Relaxed point defects in ZrNi4Ag (F-43m)

Each is one defect in a periodic cell, named by the atoms that it adds and removes. Nearby atoms may have rearranged, and its site needn't be the most stable one. Unless it was free, the lattice is the bulk crystal's, which may come from another functional.

One interstitial C atom (Ag8CNi32Zr8), relaxed in r2SCAN with the lattice free:
49
Lattice="6.8284 0 -6.8284 -6.8284 -6.8284 0 0 6.8284 -6.8284" pbc="T T T"
Zr 3.442 3.438 -13.635
Zr 6.803 6.799 -13.635
Ag 5.123 5.118 -11.955
Ag 1.708 1.704 -11.936
Ni 0.845 -0.855 -11.099
Ni -0.85 0.841 -11.099
Ni 4.267 2.567 -11.099
Ni 2.572 4.263 -11.099
Zr 6.803 3.438 -10.274
Zr 3.442 6.799 -10.274
Zr 3.407 0.005 -10.24
Zr 0.009 3.403 -10.24
Ni -0.85 -0.855 -9.404
Ni 0.849 0.845 -9.4
Ni 2.568 2.563 -9.4
Ni 4.267 4.263 -9.404
Ag 1.708 -1.691 -8.541
Ag -1.687 1.704 -8.541
Ag 5.104 1.704 -8.541
Ag 1.708 5.099 -8.541
Ni -0.882 -2.534 -7.67
Ni -2.53 -0.886 -7.67
Ni 4.267 -0.855 -7.677
Ni 2.568 0.845 -7.682
Ni 0.849 2.563 -7.682
Ni -0.85 4.263 -7.677
Ni 0.726 -4.142 -7.558
Ni -4.137 0.721 -7.558
Zr 0.009 0.005 -6.842
Zr 3.407 3.403 -6.842
Ni -0.882 -4.254 -5.95
Ni 0.838 -2.534 -5.95
Ni -4.249 -0.886 -5.95
Ni 2.572 -0.855 -5.982
Ni -2.53 0.833 -5.95
Ni 4.267 0.841 -5.982
Ni -0.85 2.567 -5.982
Ni 0.845 4.263 -5.982
Ag -1.706 -1.71 -5.126
Ag 1.708 1.704 -5.146
Ni -2.53 -4.254 -4.303
Ni -4.249 -2.534 -4.303
Ni 0.838 -0.886 -4.303
Ni -0.882 0.833 -4.303
Ni -4.137 -4.142 -2.695
Ni 0.726 0.721 -2.695
Ni -2.53 -2.534 -2.583
Ni -0.882 -0.886 -2.583
C -5.12 -5.125 -1.712
